Relaxed structures from a DFT study of CF3COOH adsorbed on amorphous Si2N2O with 1.7 NH2, 3.4 OH and 3.4 NH per nm²

They can include metastable forms and reference structures, such as a clean host or a free molecule. Learned potentials proposed many of the starting structures, and made any amorphous part.

A slab (C2F3H25N38O20Si35), relaxed in r2SCAN+rVV10 with the first 43 atoms held:
123
Lattice="10.922 0 0 0.0679 10.7905 0 0 0 33" pbc="T T F"
H 0.708 9.594 5
H 10.115 7.177 5.79
N 0.896 10.101 5.853
H 7.609 5.787 5.981
H 4.85 7.588 6.139
H 3.106 3.447 6.18
H 0.412 4.178 6.151
H 6.426 8.573 6.28
H 3.903 5.499 6.486
H 7.761 3.693 6.649
O 9.733 1.228 6.785
H 4.053 0.94 6.923
N 7.094 8.241 6.956
Si 10.594 10.637 6.956
N 2.712 3.195 7.079
Si 4.576 6.609 7.206
Si 7.427 6.565 7.23
Si 10.137 7.73 7.165
N 9.49 9.339 7.226
N 7.232 0.273 7.261
Si 1.631 9.395 7.302
H 3.095 9.39 7.338
N 7.762 3.068 7.436
Si 1.142 3.917 7.402
H 6.286 0.528 7.525
Si 8.35 1.5 7.583
N 0.922 7.84 7.628
Si 3.59 1.934 7.909
Si 7.85 9.495 7.861
N 6.018 6.035 8.082
N 8.939 6.819 8.06
N 0.775 10.541 8.269
N 3.588 7.161 8.469
O 0.424 2.97 8.571
N 1.164 5.246 8.554
Si 1.85 6.815 8.665
O 4.874 2.335 8.835
O 2.588 1.441 9.069
Si 8.107 3.356 9.133
N 8.503 1.684 9.304
N 9.365 4.446 9.44
Si 9.002 6.091 9.548
Si 0.161 4.258 9.594
Si 1.455 0.441 9.609
N 7.657 9.658 9.613
Si 6.165 5.469 9.732
N 6.688 3.83 9.952
Si 3.832 7.176 10.185
Si 7.769 0.538 10.26
Si 5.566 2.57 10.289
O 10.335 6.621 10.283
N 2.1 7.26 10.345
O 2.446 10.036 10.272
N 7.525 6.311 10.398
O 4.798 5.895 10.499
N 0.426 1.039 10.887
N 6.268 1.112 10.975
O 4.392 8.374 11.134
Si 1.804 8.782 11.07
N 0.135 9.114 11.11
O 4.593 3.376 11.284
N 0.431 4.025 11.313
Si 7.966 9.203 11.317
N 8.795 10.725 11.543
Si 10.429 7.635 11.559
Si 10.464 10.625 11.706
Si 0.838 2.423 11.854
Si 8.018 6.407 12.043
N 8.831 7.913 11.985
N 2.458 2.227 12.294
Si 5.919 0.171 12.448
N 6.634 9.321 12.413
Si 3.678 3.375 12.589
N 8.994 5.142 12.747
Si 10.754 5.058 12.712
N 0.374 6.725 12.696
N 2.313 8.668 12.717
Si 3.982 8.97 12.651
N 4.308 10.674 12.741
O 3.176 4.818 13.108
O 10.902 2.181 13.24
N 6.9 6.441 13.32
O 10.7 10.516 13.347
Si 3.242 1.125 13.388
O 6.594 0.965 13.724
O 6.73 3.696 13.732
Si 6.429 8.072 13.674
Si 1.381 7.656 13.769
N 4.365 2.41 13.856
N 4.769 8.187 13.937
Si 7.709 4.982 13.959
Si 0.32 0.95 14.25
N 0.619 4.564 14.153
Si 6.012 2.363 14.345
H 10.905 9.21 14.35
H 4.232 7.451 14.392
N 2.012 0.696 14.488
Si 2.25 5.004 14.474
H 0.275 3.75 14.637
N 2.345 6.676 14.793
O 0.477 8.516 14.83
O 7.339 8.505 14.998
H 7.542 9.444 15.096
H 2.215 0.036 15.231
H 3.311 3.349 15.457
O 10.505 1.194 15.648
N 8.172 4.963 15.574
O 2.838 4.152 15.724
H 2.2 6.914 15.768
H 8.958 5.486 15.926
N 6.309 2.312 16.022
H 8.309 7.82 16.035
H 10.056 0.471 16.122
H 8.005 4.112 16.094
H 6.438 1.422 16.477
H 5.855 2.967 16.64
O 9.281 9.844 16.608
O 9.088 7.612 16.653
C 9.682 8.738 16.912
F 0.657 7.412 17.552
F 0.871 9.57 17.594
C 10.942 8.562 17.783
F 10.566 8.571 19.074

A slab (C2F3H25N38O20Si35), relaxed in r2SCAN+rVV10 with the first 43 atoms held:
123
Lattice="10.922 0 0 0.0679 10.7905 0 0 0 33" pbc="T T F"
H 0.708 9.594 5
H 10.115 7.177 5.79
N 0.896 10.101 5.853
H 7.609 5.787 5.981
H 4.85 7.588 6.139
H 3.106 3.447 6.18
H 0.412 4.178 6.151
H 6.426 8.573 6.28
H 3.903 5.499 6.486
H 7.761 3.693 6.649
O 9.733 1.228 6.785
H 4.053 0.94 6.923
N 7.094 8.241 6.956
Si 10.594 10.637 6.956
N 2.712 3.195 7.079
Si 4.576 6.609 7.206
Si 7.427 6.565 7.23
Si 10.137 7.73 7.165
N 9.49 9.339 7.226
N 7.232 0.273 7.261
Si 1.631 9.395 7.302
H 3.095 9.39 7.338
N 7.762 3.068 7.436
Si 1.142 3.917 7.402
H 6.286 0.528 7.525
Si 8.35 1.5 7.583
N 0.922 7.84 7.628
Si 3.59 1.934 7.909
Si 7.85 9.495 7.861
N 6.018 6.035 8.082
N 8.939 6.819 8.06
N 0.775 10.541 8.269
N 3.588 7.161 8.469
O 0.424 2.97 8.571
N 1.164 5.246 8.554
Si 1.85 6.815 8.665
O 4.874 2.335 8.835
O 2.588 1.441 9.069
Si 8.107 3.356 9.133
N 8.503 1.684 9.304
N 9.365 4.446 9.44
Si 9.002 6.091 9.548
Si 0.161 4.258 9.594
Si 1.455 0.441 9.609
N 7.657 9.658 9.613
Si 6.165 5.469 9.732
N 6.688 3.83 9.952
Si 3.832 7.176 10.185
Si 7.769 0.538 10.26
Si 5.566 2.57 10.289
O 10.335 6.621 10.283
N 2.1 7.26 10.345
O 2.446 10.036 10.272
N 7.525 6.311 10.398
O 4.798 5.895 10.499
N 0.426 1.039 10.887
N 6.268 1.111 10.975
O 4.392 8.374 11.134
Si 1.804 8.782 11.07
N 0.135 9.114 11.11
O 4.593 3.376 11.285
N 0.431 4.025 11.313
Si 7.966 9.203 11.317
N 8.795 10.725 11.543
Si 10.429 7.635 11.559
Si 10.463 10.625 11.706
Si 0.838 2.423 11.854
Si 8.018 6.407 12.042
N 8.831 7.913 11.985
N 2.458 2.227 12.295
Si 5.919 0.171 12.448
N 6.634 9.321 12.413
Si 3.678 3.375 12.59
N 8.994 5.142 12.747
Si 10.754 5.058 12.712
N 0.374 6.725 12.696
N 2.313 8.668 12.717
Si 3.982 8.97 12.652
N 4.308 10.674 12.742
O 3.176 4.818 13.109
O 10.902 2.182 13.24
N 6.899 6.44 13.319
O 10.699 10.517 13.347
Si 3.242 1.125 13.389
O 6.595 0.966 13.723
O 6.73 3.696 13.732
Si 6.429 8.071 13.674
Si 1.381 7.657 13.769
N 4.365 2.41 13.857
N 4.769 8.187 13.937
Si 7.708 4.982 13.959
Si 0.319 0.95 14.25
N 0.619 4.564 14.153
Si 6.012 2.362 14.345
H 10.906 9.211 14.349
H 4.232 7.451 14.392
N 2.012 0.696 14.488
Si 2.25 5.004 14.474
H 0.275 3.75 14.636
N 2.345 6.676 14.794
O 0.477 8.517 14.83
O 7.34 8.502 14.997
H 7.544 9.441 15.096
H 2.215 0.037 15.232
H 3.309 3.348 15.458
O 10.504 1.194 15.648
N 8.173 4.965 15.573
O 2.837 4.152 15.725
H 2.2 6.915 15.769
H 8.961 5.484 15.924
N 6.309 2.309 16.022
H 8.31 7.818 16.037
H 10.051 0.473 16.119
H 8 4.116 16.096
H 6.457 1.419 16.472
H 5.847 2.953 16.645
O 9.273 9.848 16.602
O 9.09 7.616 16.656
C 9.678 8.745 16.91
F 0.66 7.432 17.558
F 0.862 9.591 17.59
C 10.939 8.58 17.783
F 10.561 8.594 19.074

A slab (C2F3H25N38O20Si35), relaxed in r2SCAN+rVV10 with the first 43 atoms held:
123
Lattice="10.922 0 0 0.0679 10.7905 0 0 0 33" pbc="T T F"
H 0.708 9.594 5
H 10.115 7.177 5.79
N 0.896 10.101 5.853
H 7.609 5.787 5.981
H 4.85 7.588 6.139
H 3.106 3.447 6.18
H 0.412 4.178 6.151
H 6.426 8.573 6.28
H 3.903 5.499 6.486
H 7.761 3.693 6.649
O 9.733 1.228 6.785
H 4.053 0.94 6.923
N 7.094 8.241 6.956
Si 10.594 10.637 6.956
N 2.712 3.195 7.079
Si 4.576 6.609 7.206
Si 7.427 6.565 7.23
Si 10.137 7.73 7.165
N 9.49 9.339 7.226
N 7.232 0.273 7.261
Si 1.631 9.395 7.302
H 3.095 9.39 7.338
N 7.762 3.068 7.436
Si 1.142 3.917 7.402
H 6.286 0.528 7.525
Si 8.35 1.5 7.583
N 0.922 7.84 7.628
Si 3.59 1.934 7.909
Si 7.85 9.495 7.861
N 6.018 6.035 8.082
N 8.939 6.819 8.06
N 0.775 10.541 8.269
N 3.588 7.161 8.469
O 0.424 2.97 8.571
N 1.164 5.246 8.554
Si 1.85 6.815 8.665
O 4.874 2.335 8.835
O 2.588 1.441 9.069
Si 8.107 3.356 9.133
N 8.503 1.684 9.304
N 9.365 4.446 9.44
Si 9.002 6.091 9.548
Si 0.161 4.258 9.594
Si 1.455 0.441 9.611
N 7.654 9.657 9.613
Si 6.159 5.464 9.726
N 6.686 3.828 9.954
Si 3.833 7.178 10.189
Si 7.768 0.535 10.254
Si 5.569 2.564 10.289
O 10.334 6.607 10.296
N 2.102 7.258 10.347
O 2.445 10.036 10.275
N 7.521 6.308 10.379
O 4.793 5.889 10.495
N 0.424 1.038 10.889
N 6.268 1.108 10.964
O 4.391 8.372 11.146
Si 1.803 8.781 11.073
N 0.131 9.107 11.085
O 4.607 3.364 11.306
N 0.415 4.017 11.325
Si 7.957 9.212 11.327
N 8.796 10.729 11.539
Si 10.418 7.639 11.559
Si 10.463 10.613 11.695
Si 0.821 2.412 11.873
Si 7.99 6.408 12.019
N 8.816 7.909 11.976
N 2.448 2.23 12.305
N 6.634 9.343 12.428
Si 5.931 0.189 12.454
Si 3.659 3.386 12.587
Si 10.748 5.074 12.708
N 0.364 6.742 12.705
N 2.312 8.681 12.723
Si 3.988 8.984 12.663
N 4.316 10.695 12.749
N 8.982 5.158 12.756
O 3.154 4.83 13.092
O 10.909 2.145 13.277
N 6.837 6.43 13.256
O 10.716 10.472 13.322
Si 3.237 1.13 13.396
O 6.603 1.056 13.684
Si 6.445 8.087 13.699
Si 1.371 7.679 13.781
N 4.34 2.445 13.882
O 6.787 3.744 13.967
Si 7.724 5.079 13.983
N 4.782 8.228 13.959
N 0.596 4.578 14.162
Si 0.326 0.873 14.257
Si 5.973 2.387 14.368
H 4.248 7.502 14.433
N 2.024 0.682 14.501
H 0.33 3.68 14.538
Si 2.237 5.022 14.465
H 10.77 9.091 14.528
N 2.348 6.685 14.789
O 0.487 8.47 14.902
O 7.39 8.44 14.986
H 2.237 0.001 15.222
H 7.904 7.683 15.306
H 3.272 3.339 15.4
N 8.35 5.414 15.527
H 9.353 5.506 15.625
O 10.58 0.98 15.704
O 2.828 4.148 15.702
H 2.2 6.924 15.764
H 9.713 0.616 15.948
N 6.036 2.161 16.092
H 7.921 5.098 16.381
H 6.975 2.208 16.478
H 5.88 0.594 16.562
H 5.436 2.785 16.621
O 8.17 0.164 16.684
C 7.346 10.217 17.045
O 6.068 10.444 16.965
F 8.826 8.393 17.424
F 6.721 8 17.76
C 7.674 8.931 17.833
F 7.816 9.27 19.129

A slab (C2F3H25N38O20Si35), relaxed in r2SCAN+rVV10 with the first 43 atoms held:
123
Lattice="10.922 0 0 0.0679 10.7905 0 0 0 33" pbc="T T F"
H 0.708 9.594 5
H 10.115 7.177 5.79
N 0.896 10.101 5.853
H 7.609 5.787 5.981
H 4.85 7.588 6.139
H 3.106 3.447 6.18
H 0.412 4.178 6.151
H 6.426 8.573 6.28
H 3.903 5.499 6.486
H 7.761 3.693 6.649
O 9.733 1.228 6.785
H 4.053 0.94 6.923
N 7.094 8.241 6.956
Si 10.594 10.637 6.956
N 2.712 3.195 7.079
Si 4.576 6.609 7.206
Si 7.427 6.565 7.23
Si 10.137 7.73 7.165
N 9.49 9.339 7.226
N 7.232 0.273 7.261
Si 1.631 9.395 7.302
H 3.095 9.39 7.338
N 7.762 3.068 7.436
Si 1.142 3.917 7.402
H 6.286 0.528 7.525
Si 8.35 1.5 7.583
N 0.922 7.84 7.628
Si 3.59 1.934 7.909
Si 7.85 9.495 7.861
N 6.018 6.035 8.082
N 8.939 6.819 8.06
N 0.775 10.541 8.269
N 3.588 7.161 8.469
O 0.424 2.97 8.571
N 1.164 5.246 8.554
Si 1.85 6.815 8.665
O 4.874 2.335 8.835
O 2.588 1.441 9.069
Si 8.107 3.356 9.133
N 8.503 1.684 9.304
N 9.365 4.446 9.44
Si 9.002 6.091 9.548
Si 0.161 4.258 9.594
Si 1.456 0.443 9.607
N 7.653 9.658 9.618
Si 6.16 5.466 9.728
N 6.686 3.829 9.955
Si 3.832 7.185 10.188
Si 7.764 0.539 10.259
Si 5.565 2.564 10.292
O 10.333 6.609 10.292
N 2.1 7.26 10.346
O 2.445 10.036 10.268
N 7.523 6.31 10.384
O 4.799 5.902 10.501
N 0.429 1.045 10.882
N 6.264 1.107 10.971
O 4.383 8.389 11.138
Si 1.795 8.784 11.063
N 0.124 9.112 11.071
O 4.597 3.366 11.3
N 0.426 4.021 11.32
Si 7.959 9.215 11.334
N 8.796 10.733 11.544
Si 10.421 7.642 11.553
Si 10.466 10.621 11.685
Si 0.837 2.417 11.867
Si 8.004 6.41 12.021
N 8.822 7.914 11.982
N 2.454 2.224 12.33
Si 5.921 0.196 12.472
N 6.641 9.341 12.45
Si 3.679 3.372 12.604
Si 10.755 5.072 12.703
N 0.365 6.74 12.697
N 2.291 8.692 12.716
Si 3.962 8.997 12.653
N 8.987 5.154 12.752
N 4.307 10.695 12.767
O 3.173 4.822 13.102
O 10.89 2.156 13.253
N 6.867 6.446 13.272
O 10.739 10.483 13.31
Si 3.246 1.14 13.447
O 6.61 1.047 13.694
Si 6.402 8.071 13.68
Si 1.365 7.678 13.777
N 4.37 2.436 13.889
N 4.741 8.187 13.924
O 6.761 3.77 13.975
Si 7.732 5.071 13.988
Si 0.328 0.899 14.24
N 0.605 4.577 14.156
Si 6.011 2.38 14.419
H 4.201 7.435 14.352
N 2.005 0.73 14.547
H 0.338 3.682 14.536
Si 2.248 5.017 14.466
H 10.816 9.139 14.5
N 2.345 6.685 14.777
O 0.47 8.467 14.891
O 7.191 8.416 15.11
H 2.255 0.197 15.373
H 7.792 7.708 15.395
H 3.335 3.382 15.465
N 8.356 5.4 15.541
H 9.357 5.55 15.594
H 9.527 0.959 15.658
O 10.488 0.997 15.661
O 2.82 4.164 15.72
H 2.228 6.927 15.755
N 6.295 2.209 16.089
O 4.518 10.508 16.137
H 8.048 4.855 16.333
H 6.102 8.667 16.283
H 5.947 1.35 16.494
H 6.059 2.982 16.695
C 4.476 9.527 16.84
O 5.369 8.587 16.975
F 2.257 10.077 17.471
F 2.833 7.998 17.672
C 3.269 9.264 17.773
F 3.619 9.479 19.047

A slab (C2F3H25N38O20Si35), relaxed in r2SCAN+rVV10 with the first 43 atoms held:
123
Lattice="10.922 0 0 0.0679 10.7905 0 0 0 33" pbc="T T F"
H 0.708 9.594 5
H 10.115 7.177 5.79
N 0.896 10.101 5.853
H 7.609 5.787 5.981
H 4.85 7.588 6.139
H 3.106 3.447 6.18
H 0.412 4.178 6.151
H 6.426 8.573 6.28
H 3.903 5.499 6.486
H 7.761 3.693 6.649
O 9.733 1.228 6.785
H 4.053 0.94 6.923
N 7.094 8.241 6.956
Si 10.594 10.637 6.956
N 2.712 3.195 7.079
Si 4.576 6.609 7.206
Si 7.427 6.565 7.23
Si 10.137 7.73 7.165
N 9.49 9.339 7.226
N 7.232 0.273 7.261
Si 1.631 9.395 7.302
H 3.095 9.39 7.338
N 7.762 3.068 7.436
Si 1.142 3.917 7.402
H 6.286 0.528 7.525
Si 8.35 1.5 7.583
N 0.922 7.84 7.628
Si 3.59 1.934 7.909
Si 7.85 9.495 7.861
N 6.018 6.035 8.082
N 8.939 6.819 8.06
N 0.775 10.541 8.269
N 3.588 7.161 8.469
O 0.424 2.97 8.571
N 1.164 5.246 8.554
Si 1.85 6.815 8.665
O 4.874 2.335 8.835
O 2.588 1.441 9.069
Si 8.107 3.356 9.133
N 8.503 1.684 9.304
N 9.365 4.446 9.44
Si 9.002 6.091 9.548
Si 0.161 4.258 9.594
Si 1.457 0.446 9.603
N 7.687 9.663 9.62
Si 6.161 5.455 9.733
N 6.669 3.813 9.977
Si 3.835 7.15 10.182
Si 7.787 0.539 10.269
Si 5.538 2.55 10.303
O 10.337 6.634 10.271
N 2.104 7.258 10.345
O 2.45 10.033 10.251
N 7.524 6.299 10.394
O 4.778 5.847 10.491
N 0.434 1.052 10.87
N 6.277 1.101 10.963
O 4.426 8.345 11.112
Si 1.823 8.784 11.061
N 0.154 9.114 11.15
O 4.452 3.217 11.297
N 0.473 4.036 11.3
Si 7.977 9.204 11.326
Si 10.433 7.626 11.562
N 8.817 10.727 11.567
Si 10.496 10.636 11.694
Si 0.744 2.422 11.895
Si 8.018 6.4 12.04
N 8.835 7.906 11.981
Si 5.91 0.166 12.422
N 6.639 9.327 12.409
N 2.289 2.166 12.591
Si 4.029 8.953 12.624
Si 3.596 3.292 12.656
Si 10.767 5.04 12.716
N 0.39 6.708 12.68
N 2.351 8.676 12.696
N 4.301 10.67 12.693
N 9.006 5.151 12.763
O 10.451 2.331 13.034
O 3.197 4.782 13.12
N 6.88 6.427 13.29
O 10.819 10.664 13.338
Si 3.269 1.039 13.524
O 6.584 0.994 13.687
Si 1.397 7.657 13.724
Si 6.465 8.071 13.703
O 6.792 3.658 13.761
N 4.346 2.368 13.911
N 4.797 8.204 13.936
Si 7.709 4.998 13.965
N 0.674 4.527 14.129
Si 10.363 1.206 14.199
H 8.169 0.935 14.329
Si 5.983 2.382 14.379
H 4.255 7.479 14.402
H 10.95 9.265 14.356
Si 2.281 5.035 14.479
H 0.314 3.778 14.699
H 2.24 10.078 14.662
N 2.449 0.249 14.826
N 2.368 6.707 14.75
O 0.527 8.542 14.768
O 8.932 1.123 14.918
O 7.409 8.422 14.991
H 7.385 9.324 15.32
O 0.524 1.56 15.378
N 8.223 5.023 15.569
H 2.27 6.97 15.724
C 1.683 0.876 15.829
H 3.079 3.402 15.77
O 2.883 4.349 15.811
H 8.69 5.842 15.93
N 6.172 2.365 16.067
H 7.636 4.582 16.262
H 7.069 2.088 16.442
O 2.512 1.807 16.459
H 5.419 1.985 16.621
F 10.947 10.202 16.7
C 1.246 10.673 16.946
H 1.978 2.29 17.104
F 2.082 9.648 17.121
F 1.098 0.549 18.119

A slab (H24N38O18Si35), relaxed in r2SCAN+rVV10 with the first 43 atoms held:
115
Lattice="10.922 0 0 0.0679 10.7905 0 0 0 29" pbc="T T F"
H 0.708 9.594 5
H 10.115 7.177 5.79
N 0.896 10.101 5.853
H 7.609 5.787 5.981
H 4.85 7.588 6.139
H 3.106 3.447 6.18
H 0.412 4.178 6.151
H 6.426 8.573 6.28
H 3.903 5.499 6.486
H 7.761 3.693 6.649
O 9.733 1.228 6.785
H 4.053 0.94 6.923
N 7.094 8.241 6.956
Si 10.594 10.637 6.956
N 2.712 3.195 7.079
Si 4.576 6.609 7.206
Si 7.427 6.565 7.23
Si 10.137 7.73 7.165
N 9.49 9.339 7.226
N 7.232 0.273 7.261
Si 1.631 9.395 7.302
H 3.095 9.39 7.338
N 7.762 3.068 7.436
Si 1.142 3.917 7.402
H 6.286 0.528 7.525
Si 8.35 1.5 7.583
N 0.922 7.84 7.628
Si 3.59 1.934 7.909
Si 7.85 9.495 7.861
N 6.018 6.035 8.082
N 8.939 6.819 8.06
N 0.775 10.541 8.269
N 3.588 7.161 8.469
O 0.424 2.97 8.571
N 1.164 5.246 8.554
Si 1.85 6.815 8.665
O 4.874 2.335 8.835
O 2.588 1.441 9.069
Si 8.107 3.356 9.133
N 8.503 1.684 9.304
N 9.365 4.446 9.44
Si 9.002 6.091 9.548
Si 0.161 4.258 9.594
Si 1.458 0.439 9.608
N 7.653 9.66 9.61
Si 6.164 5.467 9.729
N 6.687 3.829 9.953
Si 3.831 7.171 10.188
Si 7.768 0.538 10.257
Si 5.567 2.568 10.288
O 10.336 6.609 10.292
N 2.1 7.253 10.347
O 2.449 10.032 10.269
N 7.524 6.309 10.393
O 4.795 5.887 10.497
N 0.433 1.039 10.888
N 6.268 1.113 10.972
O 4.386 8.365 11.143
Si 1.805 8.778 11.067
N 0.134 9.107 11.076
O 4.591 3.362 11.29
N 0.418 4.021 11.322
Si 7.959 9.207 11.315
N 8.797 10.726 11.537
Si 10.424 7.638 11.556
Si 10.465 10.612 11.683
Si 0.831 2.421 11.866
Si 8.008 6.411 12.037
N 8.824 7.915 11.974
N 2.449 2.234 12.33
Si 5.913 0.171 12.441
N 6.623 9.329 12.4
Si 3.684 3.372 12.6
Si 10.742 5.072 12.72
N 0.362 6.741 12.708
N 2.307 8.674 12.719
Si 3.98 8.972 12.658
N 4.301 10.68 12.74
N 8.98 5.154 12.766
O 3.196 4.821 13.109
O 10.898 2.148 13.259
N 6.868 6.455 13.293
O 10.715 10.471 13.314
Si 3.243 1.125 13.406
O 6.589 0.962 13.721
Si 6.442 8.097 13.693
O 6.805 3.686 13.802
Si 1.375 7.668 13.781
N 4.38 2.41 13.869
Si 7.681 5.052 13.984
N 4.775 8.217 13.955
N 0.626 4.562 14.145
Si 0.334 0.881 14.226
Si 6.033 2.362 14.358
H 4.249 7.473 14.409
N 2.017 0.666 14.51
Si 2.258 5.009 14.465
H 10.785 9.084 14.53
H 0.335 3.696 14.567
N 2.358 6.677 14.783
O 0.518 8.483 14.909
O 7.394 8.475 14.974
H 7.437 9.413 15.177
H 2.278 10.708 15.168
H 3.37 3.385 15.454
N 8.044 5.224 15.625
O 10.513 0.997 15.661
H 9.553 1.054 15.651
O 2.827 4.145 15.717
H 2.208 6.91 15.759
H 8.494 6.077 15.926
N 6.361 2.291 16.033
H 8.368 4.428 16.153
H 6.023 1.504 16.566
H 6.244 3.141 16.567

A slab (H24N38O18Si35), relaxed in r2SCAN+rVV10 with the first 43 atoms held:
115
Lattice="10.922 0 0 0.0679 10.7905 0 0 0 29" pbc="T T F"
H 0.708 9.594 5
H 10.115 7.177 5.79
N 0.896 10.101 5.853
H 7.609 5.787 5.981
H 4.85 7.588 6.139
H 3.106 3.447 6.18
H 0.412 4.178 6.151
H 6.426 8.573 6.28
H 3.903 5.499 6.486
H 7.761 3.693 6.649
O 9.733 1.228 6.785
H 4.053 0.94 6.923
N 7.094 8.241 6.956
Si 10.594 10.637 6.956
N 2.712 3.195 7.079
Si 4.576 6.609 7.206
Si 7.427 6.565 7.23
Si 10.137 7.73 7.165
N 9.49 9.339 7.226
N 7.232 0.273 7.261
Si 1.631 9.395 7.302
H 3.095 9.39 7.338
N 7.762 3.068 7.436
Si 1.142 3.917 7.402
H 6.286 0.528 7.525
Si 8.35 1.5 7.583
N 0.922 7.84 7.628
Si 3.59 1.934 7.909
Si 7.85 9.495 7.861
N 6.018 6.035 8.082
N 8.939 6.819 8.06
N 0.775 10.541 8.269
N 3.588 7.161 8.469
O 0.424 2.97 8.571
N 1.164 5.246 8.554
Si 1.85 6.815 8.665
O 4.874 2.335 8.835
O 2.588 1.441 9.069
Si 8.107 3.356 9.133
N 8.503 1.684 9.304
N 9.365 4.446 9.44
Si 9.002 6.091 9.548
Si 0.161 4.258 9.594
Si 1.458 0.44 9.608
N 7.653 9.657 9.61
Si 6.163 5.466 9.73
N 6.686 3.828 9.954
Si 3.832 7.171 10.187
Si 7.765 0.536 10.253
Si 5.566 2.566 10.29
O 10.336 6.606 10.292
N 2.102 7.254 10.347
O 2.45 10.034 10.268
N 7.525 6.306 10.394
O 4.794 5.885 10.496
N 0.432 1.04 10.887
N 6.266 1.108 10.964
O 4.391 8.367 11.138
Si 1.805 8.78 11.065
N 0.134 9.108 11.072
O 4.6 3.355 11.309
N 0.422 4.02 11.322
Si 7.958 9.209 11.318
N 8.796 10.728 11.535
Si 10.425 7.64 11.553
Si 10.463 10.613 11.679
Si 0.831 2.419 11.869
Si 8.006 6.415 12.038
N 8.826 7.917 11.974
N 2.449 2.228 12.329
Si 5.918 0.18 12.444
N 6.627 9.333 12.408
Si 3.68 3.366 12.612
Si 10.755 5.073 12.716
N 0.368 6.743 12.702
N 2.31 8.679 12.715
Si 3.985 8.973 12.653
N 4.306 10.681 12.744
N 8.995 5.162 12.769
O 3.195 4.816 13.12
O 10.901 2.146 13.263
N 6.871 6.447 13.295
O 10.711 10.468 13.309
Si 3.239 1.118 13.409
O 6.591 1.001 13.703
Si 6.442 8.09 13.695
O 6.789 3.705 13.818
Si 1.379 7.672 13.776
N 4.36 2.405 13.891
N 4.773 8.21 13.948
Si 7.717 5.037 13.977
N 0.626 4.568 14.148
Si 0.334 0.874 14.224
Si 6.006 2.384 14.369
H 4.242 7.465 14.396
N 2.014 0.652 14.508
Si 2.257 5.011 14.475
H 10.78 9.08 14.525
H 0.303 3.731 14.605
N 2.361 6.683 14.78
O 0.515 8.481 14.904
O 7.374 8.472 14.989
H 7.348 9.402 15.232
H 2.27 10.685 15.156
H 3.415 3.441 15.512
H 9.553 0.985 15.637
N 8.287 5.088 15.574
O 10.513 0.971 15.661
O 2.811 4.162 15.741
H 8.986 5.789 15.783
H 2.217 6.92 15.755
N 6.191 2.409 16.061
H 7.604 5.057 16.318
H 7.061 2.724 16.462
H 5.739 1.734 16.656
